Relaxed structures: I-42d CuAlS2(110) on Fd-3m C(110)

2 cells of CuAlS2(110) on 9 of C(110), with [1-10] along [1-10]; the film is strained by +2.2% and +1.2% in the plane and −1.4% along its normal. The learned potential PET-MAD placed the film on the substrate, for up to three pairs of terminations. DFT then relaxed up to 6 Å on each side of the interface, with the rest of the substrate held and the rest of the film rigid, and the same atoms of each slab alone.

The interface (20 Al, 198 C, 20 Cu, 18 H and 40 S atoms), relaxed in r2SCAN+rVV10:
296
Lattice="7.5494 0 0 0 10.6764 0 0 0 46.08" pbc="T T F"
H 2.515 1.197 7.088
H 5.032 1.197 7.088
H 7.548 1.197 7.088
H 1.258 3.25 7.089
H 3.774 3.25 7.089
H 6.29 3.25 7.089
H 2.515 4.755 7.088
H 5.032 4.755 7.088
H 7.548 4.755 7.088
H 1.258 6.809 7.089
H 3.774 6.809 7.089
H 6.29 6.809 7.089
H 2.515 8.314 7.088
H 5.032 8.314 7.088
H 7.548 8.314 7.088
H 1.258 10.368 7.089
H 3.774 10.368 7.089
H 6.29 10.368 7.089
C 0 1.797 8
C 2.516 1.797 8
C 5.033 1.797 8
C 1.258 2.65 8
C 3.775 2.65 8
C 6.291 2.65 8
C 0 5.356 8
C 2.516 5.356 8
C 5.033 5.356 8
C 1.258 6.209 8
C 3.775 6.209 8
C 6.291 6.209 8
C 0 8.915 8
C 2.516 8.915 8
C 5.033 8.915 8
C 1.258 9.768 8
C 3.775 9.768 8
C 6.291 9.768 8
C 1.258 0.003 9.228
C 3.774 0.003 9.228
C 6.291 0.003 9.228
C 0 0.886 9.229
C 2.516 0.886 9.229
C 5.033 0.886 9.229
C 1.258 3.561 9.228
C 3.774 3.561 9.228
C 6.291 3.561 9.228
C 0 4.444 9.229
C 2.516 4.444 9.229
C 5.033 4.444 9.229
C 1.258 7.12 9.228
C 3.774 7.12 9.228
C 6.291 7.12 9.228
C 0 8.003 9.229
C 2.516 8.003 9.229
C 5.033 8.003 9.229
C 0 1.778 10.484
C 2.517 1.778 10.484
C 5.033 1.778 10.484
C 1.258 2.669 10.484
C 3.774 2.669 10.484
C 6.291 2.669 10.484
C 0 5.337 10.484
C 2.517 5.337 10.484
C 5.033 5.337 10.484
C 1.258 6.227 10.484
C 3.774 6.227 10.484
C 6.291 6.227 10.484
C 0 8.896 10.484
C 2.517 8.896 10.484
C 5.033 8.896 10.484
C 1.258 9.786 10.484
C 3.774 9.786 10.484
C 6.291 9.786 10.484
C 1.258 0 11.739
C 3.775 0 11.739
C 6.291 0 11.739
C 0 0.89 11.739
C 2.517 0.89 11.739
C 5.033 0.89 11.739
C 1.258 3.559 11.739
C 3.775 3.559 11.739
C 6.291 3.559 11.739
C 0 4.449 11.739
C 2.517 4.449 11.739
C 5.033 4.449 11.739
C 1.258 7.118 11.739
C 3.775 7.118 11.739
C 6.291 7.118 11.739
C 0 8.007 11.739
C 2.517 8.007 11.739
C 5.033 8.007 11.739
C 0 1.779 12.997
C 2.517 1.779 12.997
C 5.033 1.779 12.997
C 1.258 2.669 12.997
C 3.775 2.669 12.997
C 6.291 2.669 12.997
C 0 5.338 12.997
C 2.517 5.338 12.997
C 5.033 5.338 12.997
C 1.258 6.228 12.997
C 3.775 6.228 12.997
C 6.291 6.228 12.997
C 0 8.897 12.997
C 2.517 8.897 12.997
C 5.033 8.897 12.997
C 1.258 9.787 12.997
C 3.775 9.787 12.997
C 6.291 9.787 12.997
C 1.258 0 14.255
C 3.775 0 14.255
C 6.291 0 14.255
C 0 0.89 14.255
C 2.517 0.89 14.255
C 5.033 0.89 14.255
C 1.258 3.559 14.255
C 3.775 3.559 14.255
C 6.291 3.559 14.255
C 0 4.449 14.255
C 2.517 4.449 14.255
C 5.033 4.449 14.255
C 1.258 7.118 14.255
C 3.775 7.118 14.255
C 6.291 7.118 14.255
C 0 8.007 14.255
C 2.517 8.007 14.255
C 5.033 8.007 14.255
C 0 1.779 15.513
C 2.517 1.779 15.513
C 5.033 1.779 15.513
C 1.258 2.669 15.513
C 3.775 2.669 15.513
C 6.291 2.669 15.513
C 0 5.338 15.513
C 2.517 5.338 15.513
C 5.033 5.338 15.513
C 1.258 6.228 15.513
C 3.775 6.228 15.513
C 6.291 6.228 15.513
C 0 8.897 15.513
C 2.517 8.897 15.513
C 5.033 8.897 15.513
C 1.258 9.787 15.513
C 3.775 9.787 15.513
C 6.291 9.787 15.513
C 1.258 0 16.771
C 3.775 0 16.771
C 6.291 0 16.771
C 0 0.89 16.771
C 2.517 0.89 16.771
C 5.033 0.89 16.771
C 1.258 3.559 16.771
C 3.775 3.559 16.771
C 6.291 3.559 16.771
C 0 4.449 16.771
C 2.517 4.449 16.771
C 5.033 4.449 16.771
C 1.258 7.118 16.771
C 3.775 7.118 16.771
C 6.291 7.118 16.771
C 0 8.007 16.771
C 2.517 8.007 16.771
C 5.033 8.007 16.771
C 2.515 1.763 18.031
C 5.038 1.768 18.034
C 1.261 2.657 18.031
C 3.776 2.652 18.021
C 6.291 2.66 18.033
C 0.001 5.349 18.009
C 2.513 5.347 18.019
C 5.036 5.349 18.022
C 1.253 6.236 18.018
C 3.773 6.22 18.018
C 6.296 6.235 18.016
C 2.52 8.892 18.028
C 5.031 8.896 18.022
C 7.548 8.912 18.034
C 3.778 9.777 18.025
C 0.001 1.771 18.06
C 1.255 9.786 18.06
C 6.294 9.794 18.06
C 2.52 0.85 19.301
C 5.031 0.861 19.305
C 1.277 3.57 19.267
C 3.775 3.631 19.298
C 6.283 3.576 19.272
C 0.004 4.41 19.285
C 2.508 4.47 19.265
C 5.042 4.47 19.279
C 1.255 7.144 19.26
C 3.773 7.069 19.289
C 6.289 7.143 19.255
C 2.523 7.977 19.28
C 5.019 7.971 19.278
C 7.547 8.035 19.279
C 3.778 10.66 19.273
C 1.26 0.001 19.383
C 6.293 0.013 19.381
C 0.007 0.914 19.403
C 3.773 2.566 20.304
C 0.003 5.462 20.318
C 4.988 8.891 20.435
C 2.57 1.801 20.503
C 4.985 1.835 20.513
C 1.334 2.699 20.519
C 6.244 2.696 20.518
C 2.452 5.348 20.543
C 5.09 5.384 20.534
C 1.219 6.219 20.492
C 6.328 6.237 20.493
C 2.553 8.842 20.494
C 3.77 9.688 20.545
C 3.771 6.172 20.613
C 7.545 8.862 20.606
C 1.3 9.664 20.628
C 6.244 9.677 20.627
C 0.01 1.926 20.664
S 1.959 4.042 21.835
Al 7.536 7.251 21.784
Al 3.807 0.661 21.855
S 5.826 4.069 21.863
Cu 3.586 7.695 21.891
S 5.909 10.337 22.371
S 1.599 10.381 22.375
Cu 7.514 1.161 22.483
S 3.737 1.863 23.936
Cu 5.785 8.759 23.945
Al 5.471 3.229 24.03
Cu 2.045 3.392 24.036
S 0.038 7.327 24.017
Al 1.801 8.743 23.977
S 3.764 7.588 24.117
S 7.527 2.359 24.308
S 5.535 4.751 25.73
S 1.904 4.783 25.849
Al 3.736 6.113 25.835
S 1.81 10.096 25.816
Cu 3.743 0.679 25.89
Al 7.525 0.737 25.874
Cu 7.479 5.97 25.912
S 5.679 10.099 25.868
S 0.007 2.111 27.662
S 3.726 2.095 27.71
Al 1.871 3.416 27.685
Cu 5.637 3.409 27.693
S 3.782 7.449 27.662
S 7.501 7.434 27.71
Cu 1.862 8.747 27.693
Al 5.646 8.754 27.685
Al 3.758 0.747 29.53
Cu 7.524 0.741 29.518
S 1.839 4.765 29.506
Cu 3.749 6.079 29.518
Al 7.533 6.085 29.53
S 5.614 10.104 29.506
S 5.669 4.779 29.553
S 1.895 10.117 29.553
S 3.782 2.111 31.34
S 0.007 7.449 31.34
S 7.501 2.095 31.388
Cu 1.862 3.409 31.371
Al 5.646 3.416 31.363
S 3.726 7.434 31.388
Cu 5.637 8.747 31.371
Al 1.871 8.754 31.363
Cu 3.749 0.741 33.196
Al 7.533 0.747 33.208
S 1.895 4.779 33.231
S 5.614 4.765 33.184
Al 3.758 6.085 33.208
Cu 7.524 6.079 33.196
S 1.839 10.104 33.184
S 5.669 10.117 33.231
S 0.012 2.138 35.01
S 3.727 2.098 35.042
S 7.501 7.436 35.042
S 3.787 7.476 35.01
Al 1.888 3.441 35.054
Cu 5.628 3.411 35.126
Cu 1.854 8.749 35.126
Al 5.663 8.78 35.054
S 1.859 4.843 36.835
S 5.633 10.182 36.835
Al 3.71 0.733 36.885
S 5.57 4.857 36.922
Al 7.485 6.071 36.885
S 1.795 10.196 36.922
Cu 7.42 1.05 37.047
Cu 3.645 6.388 37.047
Al 5.77 2.967 38.104
Al 1.996 8.306 38.104
Cu 1.799 3.044 38.168
Cu 5.573 8.382 38.168
S 3.804 2.077 38.67
S 0.029 7.415 38.67
S 7.526 2.133 39.029
S 3.751 7.471 39.029

The strained slab of I-42d CuAlS2(110) alone (20 Al, 20 Cu and 40 S atoms), relaxed in r2SCAN+rVV10:
80
Lattice="7.5494 0 0 0 10.6764 0 0 0 30.24" pbc="T T F"
S 1.85 4.713 6.527
S 5.624 10.051 6.527
S 5.666 4.68 6.863
S 1.892 10.018 6.863
Al 3.862 0.239 7.425
Cu 7.438 0.322 7.359
Al 0.088 5.577 7.426
Cu 3.663 5.66 7.359
Cu 1.754 3.611 8.507
Cu 5.528 8.95 8.507
S 3.672 2.117 8.634
S 7.447 7.455 8.634
S 7.495 2.102 8.724
Al 5.581 3.347 8.659
S 3.72 7.44 8.724
Al 1.806 8.685 8.659
Cu 3.712 0.687 10.452
Al 7.524 0.703 10.512
S 1.879 4.733 10.547
S 5.585 4.696 10.51
Al 3.749 6.042 10.512
Cu 7.487 6.025 10.452
S 1.811 10.034 10.51
S 5.654 10.071 10.547
S 7.535 2.045 12.333
S 3.76 7.383 12.333
S 3.705 2.029 12.381
Al 1.85 3.349 12.356
Cu 5.616 3.343 12.364
S 7.48 7.367 12.381
Cu 1.841 8.681 12.364
Al 5.625 8.688 12.356
Al 3.736 0.68 14.201
Cu 7.502 0.675 14.189
S 1.818 4.699 14.177
S 5.648 4.713 14.224
Cu 3.728 6.013 14.189
Al 7.511 6.019 14.201
S 5.593 10.037 14.177
S 1.873 10.051 14.224
S 3.76 2.045 16.011
Cu 1.841 3.343 16.042
Al 5.625 3.349 16.034
S 7.535 7.383 16.011
Al 1.85 8.688 16.034
Cu 5.616 8.681 16.042
S 7.48 2.029 16.059
S 3.705 7.367 16.059
Cu 3.728 0.675 17.867
Al 7.511 0.68 17.879
S 1.873 4.713 17.902
S 5.593 4.699 17.855
Al 3.736 6.019 17.879
Cu 7.502 6.013 17.867
S 1.818 10.037 17.855
S 5.648 10.051 17.902
S 3.705 2.031 19.713
S 7.54 2.072 19.681
Al 1.867 3.375 19.726
S 3.765 7.41 19.681
S 7.48 7.37 19.713
Al 5.641 8.713 19.726
Cu 5.607 3.345 19.797
Cu 1.832 8.683 19.797
S 1.837 4.777 21.506
S 5.612 10.115 21.506
Al 3.689 0.667 21.556
S 5.548 4.791 21.593
Al 7.464 6.005 21.556
S 1.774 10.129 21.593
Cu 7.399 0.984 21.718
Cu 3.624 6.322 21.718
Al 5.749 2.901 22.775
Cu 1.777 2.978 22.839
Al 1.974 8.239 22.775
Cu 5.552 8.316 22.839
S 3.782 2.011 23.341
S 0.008 7.349 23.341
S 7.504 2.066 23.7
S 3.73 7.405 23.7
